Relaxed structures from a DFT study of interstitial N next to interstitial O in SiC (P63mc)

They can include metastable forms and reference structures, such as a clean host or a free molecule. Learned potentials proposed many of the starting structures, and made any amorphous part.

A periodic cell (C200NOSi200, charge -1), relaxed in HSE06:
402
Lattice="15.3642 0 0 -7.6821 13.3058 0 0 0 20.1129" pbc="T T T"
Si 0 0 0
Si 3.072 -0.001 -0.001
Si 6.145 0.002 0.004
Si 9.219 0.002 0.004
Si 12.292 -0.001 -0.001
Si 7.682 2.664 0.004
Si 6.146 5.325 0.001
Si 9.218 5.325 0.001
Si -4.611 7.985 -0.001
Si 4.61 7.985 -0.001
Si 7.682 7.985 0.002
Si -6.147 10.645 0.004
Si -3.074 10.646 0.001
Si 0 10.647 -0.001
Si 3.074 10.646 0.001
Si 6.146 10.645 0.004
C 0 0.004 1.88
C 3.072 0.002 1.877
C 6.145 0.006 1.887
C 9.219 0.006 1.887
C 12.292 0.002 1.877
C -1.539 2.668 1.872
C 1.539 2.668 1.872
C 4.613 2.669 1.877
C 7.682 2.668 1.887
C 10.75 2.669 1.877
C -3.079 5.333 1.871
C 0 5.338 1.861
C 3.078 5.333 1.871
C 6.146 5.329 1.885
C 9.218 5.329 1.885
C -4.611 7.991 1.883
C -1.542 7.996 1.87
C 1.542 7.996 1.87
C 4.611 7.991 1.883
C 7.682 7.99 1.887
C -6.147 10.651 1.888
C -3.075 10.652 1.884
C 0 10.653 1.881
C 3.075 10.652 1.884
C 6.147 10.651 1.888
Si 0 1.78 2.506
Si 3.079 1.776 2.499
Si 6.145 1.782 2.517
Si 9.219 1.782 2.517
Si 12.284 1.776 2.499
Si 4.608 4.442 2.513
Si 7.682 4.442 2.517
Si 10.756 4.442 2.513
Si -1.539 4.45 2.489
Si 1.538 4.45 2.489
Si -3.074 7.105 2.509
Si 0 7.118 2.487
Si 3.073 7.105 2.509
Si 6.145 7.103 2.517
Si 9.218 7.103 2.517
Si -4.611 9.765 2.517
Si -1.538 9.769 2.51
Si 1.538 9.769 2.51
Si 4.61 9.765 2.517
Si 7.682 9.765 2.52
Si -6.147 12.427 2.519
Si -3.076 12.427 2.518
Si 0 12.427 2.516
Si 3.076 12.427 2.518
Si 6.146 12.427 2.519
C 0 1.79 4.385
C 3.088 1.776 4.372
C 6.146 1.785 4.407
C 9.217 1.785 4.407
C 12.276 1.776 4.372
C 4.608 4.445 4.404
C 7.682 4.444 4.408
C 10.756 4.445 4.404
C -1.538 4.466 4.362
C 1.538 4.466 4.362
C -3.074 7.112 4.4
C 0 7.142 4.359
C 3.073 7.112 4.4
C 6.145 7.105 4.407
C 9.219 7.105 4.407
C -4.611 9.769 4.407
C -1.539 9.779 4.397
C 1.539 9.779 4.397
C 4.61 9.769 4.407
C 7.682 9.767 4.41
C -6.147 12.431 4.407
C -3.078 12.433 4.407
C 0 12.433 4.405
C 3.077 12.433 4.407
C 6.147 12.431 4.407
Si 0 0.02 5.041
Si 3.066 0.019 5.044
Si 6.142 0.011 5.03
Si 9.222 0.011 5.03
Si 12.298 0.019 5.044
Si 1.561 2.684 4.968
Si 4.605 2.668 5.029
Si 7.682 2.669 5.031
Si 10.759 2.668 5.029
Si 13.803 2.684 4.968
Si -3.068 5.334 5.021
Si 3.067 5.334 5.021
Si 6.143 5.33 5.029
Si 9.22 5.33 5.029
Si 0 5.372 4.962
Si -4.609 7.995 5.028
Si -1.536 8.007 5.013
Si 1.535 8.007 5.013
Si 4.608 7.995 5.028
Si 7.682 7.993 5.03
Si -6.146 10.66 5.034
Si -3.075 10.662 5.027
Si 0 10.66 5.023
Si 3.075 10.662 5.027
Si 6.146 10.66 5.034
C 1.608 2.725 6.791
C 13.756 2.725 6.791
C 0 5.414 6.8
C 0 0.003 6.916
C 3.052 0.029 6.927
C 6.143 0.012 6.916
C 9.22 0.012 6.916
C 12.312 0.029 6.927
C 4.615 2.671 6.92
C 7.682 2.669 6.917
C 10.749 2.671 6.92
C -3.077 5.346 6.912
C 3.077 5.346 6.912
C 6.145 5.33 6.915
C 9.219 5.33 6.915
C -4.611 7.996 6.914
C -1.541 8.018 6.896
C 1.54 8.018 6.896
C 4.611 7.996 6.914
C 7.682 7.99 6.915
C -6.145 10.653 6.92
C -3.077 10.664 6.911
C 0 10.664 6.909
C 3.077 10.664 6.911
C 6.145 10.653 6.92
Si 0 3.606 7.37
Si 4.594 0.891 7.545
Si 7.682 0.893 7.543
Si 10.77 0.891 7.545
Si 3.062 3.562 7.523
Si 6.144 3.551 7.542
Si 9.22 3.551 7.542
Si 12.301 3.562 7.523
Si -1.53 6.239 7.509
Si 1.53 6.239 7.509
Si 4.607 6.22 7.54
Si 7.682 6.214 7.542
Si 10.757 6.22 7.54
Si -3.076 8.891 7.535
Si 0 8.891 7.531
Si 3.075 8.891 7.535
Si 6.145 8.88 7.542
Si 9.218 8.88 7.542
Si -1.539 11.545 7.54
Si 1.539 11.545 7.54
Si 7.682 11.549 7.542
Si -4.614 11.559 7.544
Si 4.614 11.559 7.544
Si 1.482 0.977 7.601
Si 13.882 0.977 7.601
O 0 2.07 8.383
N 0 4.127 9.026
C 4.621 0.875 9.445
C 7.682 0.886 9.438
C 10.743 0.875 9.445
C 3.04 3.521 9.445
C 6.143 3.543 9.438
C 9.221 3.543 9.438
C 12.324 3.521 9.445
C 4.6 6.196 9.434
C 7.682 6.199 9.435
C 10.764 6.196 9.434
C -1.568 6.3 9.413
C 1.567 6.3 9.413
C -3.082 8.882 9.429
C 0 8.893 9.429
C 3.081 8.882 9.429
C 6.143 8.852 9.436
C 9.22 8.852 9.436
C -4.587 11.484 9.441
C -1.536 11.534 9.436
C 1.535 11.534 9.436
C 4.587 11.484 9.441
C 7.682 11.491 9.44
C 1.634 0.732 9.503
C 13.729 0.732 9.503
C 0 2.829 9.576
Si -3.046 5.316 10.043
Si 3.046 5.316 10.043
Si 0 5.509 9.987
Si -1.552 8.029 10.047
Si 1.551 8.029 10.047
Si 4.608 2.65 10.058
Si 7.682 2.657 10.056
Si 10.756 2.65 10.058
Si 6.141 5.316 10.053
Si 9.223 5.316 10.053
Si -4.604 7.973 10.05
Si 4.603 7.973 10.05
Si 7.682 7.972 10.053
Si -3.064 10.631 10.057
Si 3.064 10.631 10.057
Si 6.138 10.623 10.056
Si 9.225 10.623 10.056
Si 0 10.655 10.054
Si -4.548 13.223 10.091
Si 4.548 13.223 10.091
Si 7.682 13.248 10.078
Si -1.53 13.304 10.059
Si 1.529 13.304 10.059
Si 1.679 2.448 10.206
Si 13.685 2.448 10.206
C 7.682 2.654 11.945
C 0 5.284 11.881
C 3.068 5.311 11.935
C 6.144 5.313 11.942
C 9.22 5.313 11.942
C 12.296 5.311 11.935
C -1.534 7.978 11.939
C 1.534 7.978 11.939
C 4.606 7.972 11.94
C 7.682 7.973 11.943
C 10.758 7.972 11.94
C -3.064 10.629 11.949
C 0 10.639 11.946
C 3.063 10.629 11.949
C 6.141 10.629 11.947
C 9.222 10.629 11.947
C 1.574 2.613 12.042
C 4.613 2.647 11.952
C 10.751 2.647 11.952
C 13.79 2.613 12.042
C -4.582 13.272 11.981
C -1.532 13.296 11.951
C 1.532 13.296 11.951
C 4.581 13.272 11.981
C 7.682 13.278 11.969
Si 0 1.739 12.609
Si 3.108 1.737 12.627
Si 12.256 1.737 12.627
Si 6.15 1.764 12.576
Si 9.213 1.764 12.576
Si -1.542 4.415 12.562
Si 1.542 4.415 12.562
Si 4.607 4.424 12.569
Si 7.682 4.428 12.57
Si 10.757 4.424 12.569
Si -3.07 7.086 12.564
Si 0 7.077 12.551
Si 3.069 7.086 12.564
Si 6.144 7.087 12.568
Si 9.22 7.087 12.568
Si -4.604 9.745 12.572
Si -1.531 9.746 12.576
Si 1.531 9.746 12.576
Si 4.604 9.745 12.572
Si 7.682 9.746 12.571
Si -6.136 12.399 12.586
Si -3.056 12.395 12.594
Si 0 12.41 12.578
Si 3.056 12.395 12.594
Si 6.136 12.399 12.586
C 0 7.078 14.448
C 0 1.755 14.491
C 3.09 1.753 14.502
C 6.149 1.765 14.47
C 9.215 1.765 14.47
C 12.274 1.753 14.502
C -1.534 4.425 14.458
C 1.533 4.425 14.458
C 4.608 4.425 14.463
C 7.682 4.428 14.463
C 10.756 4.425 14.463
C -3.072 7.087 14.458
C 3.072 7.087 14.458
C 6.145 7.089 14.462
C 9.219 7.089 14.462
C -4.606 9.748 14.466
C -1.533 9.746 14.467
C 1.533 9.746 14.467
C 4.606 9.748 14.466
C 7.682 9.749 14.465
C -6.142 12.406 14.478
C -3.062 12.403 14.482
C 0 12.41 14.47
C 3.062 12.403 14.482
C 6.141 12.406 14.478
Si 1.541 2.649 15.09
Si 13.823 2.649 15.09
Si 4.618 2.653 15.098
Si 7.682 2.655 15.088
Si 10.746 2.653 15.098
Si 0 5.31 15.081
Si 3.071 5.313 15.08
Si 6.145 5.315 15.082
Si 9.219 5.315 15.082
Si 12.293 5.313 15.08
Si -1.535 7.971 15.077
Si 1.534 7.971 15.077
Si 4.608 7.975 15.082
Si 7.682 7.975 15.083
Si 10.756 7.975 15.082
Si -3.069 10.631 15.091
Si 0 10.636 15.089
Si 3.068 10.631 15.091
Si 6.144 10.633 15.089
Si 9.22 10.633 15.089
Si -4.601 13.287 15.103
Si -1.532 13.297 15.094
Si 1.532 13.297 15.094
Si 4.601 13.287 15.103
Si 7.682 13.289 15.099
C 1.538 2.656 16.973
C 4.614 2.659 16.979
C 7.682 2.658 16.974
C 10.75 2.659 16.979
C 13.825 2.656 16.973
C 0 5.317 16.966
C 3.073 5.317 16.966
C 6.146 5.318 16.969
C 9.217 5.318 16.969
C 12.291 5.317 16.966
C -1.535 7.977 16.964
C 1.535 7.977 16.964
C 4.609 7.978 16.968
C 7.682 7.978 16.97
C 10.755 7.978 16.968
C -3.072 10.638 16.975
C 0 10.641 16.973
C 3.071 10.638 16.975
C 6.145 10.637 16.974
C 9.219 10.637 16.974
C -4.607 13.296 16.983
C -1.535 13.303 16.978
C 1.534 13.303 16.978
C 4.607 13.296 16.983
C 7.682 13.297 16.98
Si 1.537 0.881 17.603
Si 4.611 0.883 17.606
Si 7.682 0.886 17.606
Si 10.753 0.883 17.606
Si 13.827 0.881 17.603
Si 0 3.544 17.597
Si 3.074 3.545 17.6
Si 6.148 3.547 17.604
Si 9.216 3.547 17.604
Si 12.289 3.545 17.6
Si -1.537 6.205 17.593
Si 1.537 6.205 17.593
Si 4.61 6.206 17.596
Si 7.682 6.206 17.599
Si 10.754 6.206 17.596
Si -3.073 8.865 17.597
Si 0 8.866 17.595
Si 3.072 8.865 17.597
Si 6.145 8.865 17.601
Si 9.218 8.865 17.601
Si -4.609 11.523 17.606
Si -1.537 11.528 17.603
Si 1.536 11.528 17.603
Si 4.609 11.523 17.606
Si 7.682 11.524 17.605
C 1.536 0.887 19.49
C 4.61 0.888 19.493
C 7.682 0.889 19.496
C 10.754 0.888 19.493
C 13.828 0.887 19.49
C 0 3.55 19.484
C 3.074 3.551 19.487
C 6.148 3.551 19.492
C 9.216 3.551 19.492
C 12.289 3.551 19.487
C -1.539 6.212 19.481
C 1.538 6.212 19.481
C 4.612 6.212 19.486
C 7.682 6.211 19.491
C 10.752 6.212 19.486
C -3.075 8.872 19.486
C 0 8.872 19.485
C 3.075 8.872 19.486
C 6.146 8.871 19.491
C 9.217 8.871 19.491
C -4.611 11.529 19.492
C -1.537 11.533 19.493
C 1.537 11.533 19.493
C 4.61 11.529 19.492
C 7.682 11.53 19.493
Si -1.537 2.663 20.107
Si 1.537 2.663 20.107
Si 4.611 2.665 20.111
Si 10.753 2.665 20.111
Si -3.076 5.326 20.105
Si 0 5.327 20.099
Si 3.076 5.326 20.105
Si -1.539 7.987 20.104
Si 1.539 7.987 20.104

A periodic cell (C200NOSi200, charge +2, net moment 1 μB), relaxed in DD-r2SCAN (15.1% exact exchange):
402
Lattice="15.3472 0 0 -7.6736 13.2911 0 0 0 20.0951" pbc="T T T"
Si 0 5.308 -0.002
Si 3.069 5.311 0.001
Si 6.137 5.308 -0.002
C -3.059 10.596 1.839
C 9.196 10.596 1.839
C -1.517 13.285 1.849
C 7.654 13.285 1.849
C 1.534 2.643 1.883
C 4.604 2.643 1.883
C 7.673 2.645 1.883
C 10.742 2.646 1.883
C 13.812 2.645 1.883
C 0.003 5.298 1.885
C 3.069 5.302 1.889
C 6.134 5.298 1.885
C 9.206 5.3 1.88
C 12.278 5.3 1.88
C -1.529 7.946 1.863
C 7.666 7.946 1.863
C 1.537 7.963 1.881
C 4.601 7.963 1.881
C 10.742 7.95 1.865
C 0.01 10.624 1.865
C 3.069 10.624 1.878
C 6.128 10.624 1.865
C -4.605 13.267 1.871
C 1.537 13.281 1.882
C 4.601 13.281 1.882
Si -6.181 12.368 2.414
Si -3.028 12.368 2.414
Si -0.003 1.758 2.5
Si 3.069 1.767 2.479
Si 6.141 1.758 2.5
Si 9.209 1.761 2.509
Si 12.276 1.761 2.509
Si -1.534 4.416 2.509
Si 1.536 4.415 2.514
Si 4.601 4.415 2.514
Si 7.672 4.416 2.509
Si 10.742 4.416 2.507
Si -3.066 7.069 2.495
Si 0.007 7.068 2.502
Si 3.069 7.075 2.51
Si 6.13 7.068 2.502
Si 9.204 7.069 2.495
Si -4.605 9.721 2.452
Si -1.509 9.713 2.459
Si 1.54 9.734 2.502
Si 4.598 9.734 2.502
Si 7.646 9.713 2.459
Si 0.006 12.393 2.498
Si 3.069 12.395 2.507
Si 6.132 12.393 2.498
C -1.485 9.693 4.339
C 7.623 9.693 4.339
C -6.19 12.345 4.279
C -3.02 12.345 4.279
C 3.069 1.724 4.408
C 0.003 1.753 4.4
C 6.135 1.753 4.4
C 9.206 1.76 4.403
C 12.279 1.76 4.403
C -1.531 4.413 4.402
C 1.542 4.396 4.412
C 4.595 4.396 4.412
C 7.669 4.413 4.402
C 10.742 4.416 4.4
C -3.064 7.068 4.39
C 0.013 7.059 4.394
C 3.069 7.069 4.402
C 6.124 7.059 4.394
C 9.202 7.068 4.39
C -4.605 9.719 4.354
C 1.541 9.733 4.396
C 4.597 9.733 4.396
C -0.006 12.393 4.401
C 3.069 12.395 4.401
C 6.143 12.393 4.401
Si -4.605 13.197 4.638
Si -3.002 10.558 4.871
Si 9.14 10.558 4.871
Si 1.528 2.627 5.035
Si 4.609 2.627 5.035
Si 7.673 2.644 5.023
Si 10.742 2.645 5.021
Si 13.812 2.644 5.023
Si 0.006 5.293 5.022
Si 3.069 5.299 5.029
Si 6.131 5.293 5.022
Si 9.206 5.296 5.018
Si 12.279 5.296 5.018
Si -1.517 7.935 5.003
Si 7.655 7.935 5.003
Si 10.742 7.939 4.998
Si 1.538 7.96 5.018
Si 4.599 7.96 5.018
Si 0.012 10.617 5.006
Si 3.069 10.623 5.018
Si 6.126 10.617 5.006
Si -7.664 13.279 5.003
Si -1.545 13.279 5.003
Si 1.534 13.281 5.018
Si 4.604 13.281 5.018
O -4.605 12.711 6.264
C -2.972 10.492 6.766
C 9.109 10.492 6.766
C -1.526 2.646 6.912
C 7.664 2.646 6.912
C 10.742 2.647 6.907
C 1.539 2.665 6.933
C 4.599 2.665 6.933
C 0.007 5.307 6.908
C 3.069 5.317 6.916
C 6.131 5.307 6.908
C 9.203 5.299 6.904
C 12.282 5.299 6.904
C -1.512 7.934 6.893
C 7.649 7.934 6.893
C 10.742 7.942 6.89
C 1.536 7.972 6.904
C 4.601 7.972 6.904
C -0.007 10.627 6.897
C 3.069 10.629 6.904
C 6.145 10.627 6.897
C -7.622 13.282 6.915
C -1.588 13.282 6.915
C 1.527 13.283 6.905
C 4.611 13.283 6.905
Si -4.605 11.127 6.955
C 3.069 0.062 7.542
Si 7.672 0.877 7.541
Si 10.742 0.88 7.537
Si 13.812 0.877 7.541
Si 9.208 3.531 7.538
Si 12.277 3.531 7.538
Si -1.527 6.18 7.535
Si 1.535 6.205 7.542
Si 4.603 6.205 7.542
Si 7.665 6.18 7.535
Si 10.742 6.173 7.531
Si -3.042 8.78 7.509
Si 9.179 8.78 7.509
Si 0.004 8.852 7.531
Si 3.069 8.86 7.534
Si 6.134 8.852 7.531
Si -1.541 11.505 7.524
Si 1.533 11.513 7.533
Si 4.604 11.513 7.533
Si 7.679 11.505 7.524
Si -0.009 3.559 7.551
Si 3.069 3.565 7.571
Si 6.146 3.559 7.551
Si 1.43 0.994 7.708
Si 4.708 0.994 7.708
N -4.605 12.132 8.295
C 7.67 0.892 9.432
C 10.742 0.889 9.426
C 13.815 0.892 9.432
C 9.209 3.55 9.427
C 12.276 3.55 9.427
C -0.01 3.573 9.441
C 6.148 3.573 9.441
C -1.544 6.221 9.424
C 1.531 6.217 9.431
C 4.606 6.217 9.431
C 7.682 6.221 9.424
C 10.742 6.213 9.42
C -3.082 8.899 9.404
C -0.005 8.872 9.421
C 3.069 8.87 9.424
C 6.143 8.872 9.421
C 9.22 8.899 9.404
C -1.552 11.54 9.418
C 1.53 11.525 9.422
C 4.608 11.525 9.422
C 7.689 11.54 9.418
C 3.069 3.567 9.46
C 1.501 0.961 9.56
C 4.637 0.961 9.56
C -4.605 11.74 9.625
Si -3.072 5.324 10.049
Si 9.21 5.324 10.049
Si -4.605 7.986 10.041
Si -1.536 7.993 10.046
Si 7.674 7.993 10.046
Si 0 10.64 10.048
Si 3.069 10.639 10.048
Si 6.138 10.64 10.048
Si 6.156 0.017 10.101
Si 9.21 0.005 10.052
Si 12.275 0.005 10.052
Si 15.329 0.017 10.101
Si -1.539 2.671 10.059
Si 1.517 2.732 10.119
Si 4.62 2.732 10.119
Si 7.677 2.671 10.059
Si 10.742 2.663 10.051
Si -0.008 5.345 10.059
Si 3.069 5.346 10.066
Si 6.145 5.345 10.059
Si 1.534 7.988 10.05
Si 4.604 7.988 10.05
Si -3.04 10.652 10.09
Si 9.178 10.652 10.09
Si 3.069 0.178 10.277
C 9.207 0.01 11.933
C 12.278 0.01 11.933
C -1.535 2.67 11.938
C 7.673 2.67 11.938
C 10.742 2.666 11.932
C -3.072 5.327 11.93
C -0.005 5.339 11.939
C 3.069 5.342 11.947
C 6.143 5.339 11.939
C 9.209 5.327 11.93
C -4.605 7.992 11.922
C -1.542 7.995 11.926
C 1.532 7.991 11.931
C 4.606 7.991 11.931
C 7.68 7.995 11.926
C -0.005 10.648 11.93
C 3.069 10.645 11.929
C 6.143 10.648 11.93
C -6.131 10.659 11.95
C -3.078 10.659 11.95
C -0.007 0.011 11.967
C 6.144 0.011 11.967
C 1.532 2.702 11.985
C 4.606 2.702 11.985
C 3.069 0.073 12.079
Si -0.005 1.795 12.588
Si 3.069 1.844 12.649
Si 6.143 1.795 12.588
Si 9.209 1.782 12.566
Si 12.276 1.782 12.566
Si -1.537 4.445 12.566
Si 7.675 4.445 12.566
Si 10.742 4.439 12.562
Si 1.53 4.47 12.591
Si 4.608 4.47 12.591
Si -3.072 7.098 12.558
Si -0.004 7.108 12.564
Si 3.069 7.111 12.568
Si 6.142 7.108 12.564
Si 9.209 7.098 12.558
Si -4.605 9.754 12.575
Si -1.532 9.759 12.57
Si 1.534 9.76 12.561
Si 4.604 9.76 12.561
Si 7.67 9.759 12.57
Si -6.149 12.431 12.612
Si -3.061 12.431 12.612
Si 0.007 12.414 12.578
Si 3.069 12.415 12.563
Si 6.13 12.414 12.578
C 10.742 4.436 14.448
C -3.071 7.096 14.445
C 9.208 7.096 14.445
C 1.534 9.756 14.448
C 4.604 9.756 14.448
C 3.069 12.412 14.449
C 0 1.784 14.469
C 3.069 1.805 14.508
C 6.138 1.784 14.469
C 9.208 1.779 14.452
C 12.277 1.779 14.452
C -1.535 4.44 14.453
C 7.673 4.44 14.453
C 1.533 4.452 14.471
C 4.605 4.452 14.471
C -0.003 7.101 14.45
C 3.069 7.103 14.454
C 6.14 7.101 14.45
C -4.605 9.755 14.455
C -1.536 9.756 14.452
C 7.674 9.756 14.452
C -6.143 12.414 14.481
C -3.067 12.414 14.481
C 0.003 12.412 14.459
C 6.135 12.412 14.459
Si -0.007 0.01 15.087
Si 3.069 0.016 15.093
Si 6.145 0.01 15.087
Si 9.211 0.007 15.074
Si 12.274 0.007 15.074
Si -1.539 2.668 15.078
Si 1.527 2.681 15.1
Si 4.61 2.681 15.1
Si 7.677 2.668 15.078
Si 10.742 2.665 15.073
Si -3.071 5.322 15.07
Si -0.005 5.33 15.08
Si 3.069 5.335 15.087
Si 6.142 5.33 15.08
Si 9.209 5.322 15.07
Si -4.605 7.977 15.069
Si -1.536 7.981 15.07
Si 1.533 7.985 15.073
Si 4.604 7.985 15.073
Si 7.674 7.981 15.07
Si -6.141 10.637 15.081
Si -3.069 10.637 15.081
Si 0.002 10.639 15.074
Si 3.069 10.64 15.07
Si 6.135 10.639 15.074
C 10.742 7.972 16.948
C 3.069 0.004 16.967
C 6.142 0.004 16.962
C 9.21 0.002 16.954
C 12.275 0.002 16.954
C 15.343 0.004 16.962
C -1.538 2.663 16.958
C 1.53 2.666 16.973
C 4.608 2.666 16.973
C 7.675 2.663 16.958
C 10.742 2.66 16.955
C -3.071 5.317 16.952
C -0.002 5.32 16.96
C 3.069 5.322 16.966
C 6.14 5.32 16.96
C 9.208 5.317 16.952
C -1.535 7.974 16.951
C 1.534 7.976 16.955
C 4.604 7.976 16.955
C 7.672 7.974 16.951
C -3.069 10.631 16.957
C 0.001 10.633 16.953
C 3.069 10.634 16.951
C 6.137 10.633 16.953
C 9.207 10.631 16.957
Si 1.531 0.89 17.586
Si 4.607 0.89 17.586
Si 7.68 0.89 17.581
Si 10.742 0.888 17.583
Si 13.805 0.89 17.581
Si -0.006 3.548 17.59
Si 3.069 3.55 17.593
Si 6.143 3.548 17.59
Si 9.21 3.545 17.583
Si 12.275 3.545 17.583
Si -1.537 6.2 17.581
Si 1.533 6.205 17.587
Si 4.605 6.205 17.587
Si 7.675 6.2 17.581
Si 10.742 6.199 17.578
Si -3.07 8.854 17.573
Si 0 8.86 17.579
Si 3.069 8.861 17.581
Si 6.138 8.86 17.579
Si 9.208 8.854 17.573
Si -4.605 11.518 17.578
Si -1.532 11.518 17.577
Si 1.537 11.52 17.578
Si 4.601 11.52 17.578
Si 7.669 11.518 17.577
C 1.532 0.881 19.472
C 4.606 0.881 19.472
C 7.681 0.885 19.465
C 10.742 0.882 19.473
C 13.804 0.885 19.465
C -0.003 3.538 19.478
C 3.069 3.539 19.48
C 6.14 3.538 19.478
C 9.209 3.537 19.473
C 12.276 3.537 19.473
C -1.535 6.19 19.469
C 1.534 6.196 19.477
C 4.604 6.196 19.477
C 7.672 6.19 19.469
C 10.742 6.189 19.467
C -3.069 8.843 19.457
C 9.207 8.843 19.457
C 0.001 8.853 19.468
C 3.069 8.856 19.471
C 6.137 8.853 19.468
C -4.605 11.508 19.463
C -1.531 11.512 19.461
C 1.537 11.516 19.466
C 4.6 11.516 19.466
C 7.669 11.512 19.461
Si 1.532 2.653 20.088
Si 4.605 2.653 20.088
Si 7.676 2.652 20.091
Si 10.742 2.651 20.092
Si 13.809 2.652 20.091
Si 9.208 5.306 20.088
Si 12.277 5.306 20.088
Si -1.532 7.958 20.076
Si 1.536 7.968 20.09
Si 4.602 7.968 20.09
Si 7.67 7.958 20.076
Si 10.742 7.958 20.074
Si -3.065 10.613 20.057
Si 0.006 10.627 20.077
Si 3.069 10.628 20.087
Si 6.131 10.627 20.077
Si 9.203 10.613 20.057
Si -4.605 13.283 20.071
Si -1.523 13.288 20.068
Si 1.537 13.286 20.089
Si 4.601 13.286 20.089
Si 7.66 13.288 20.068
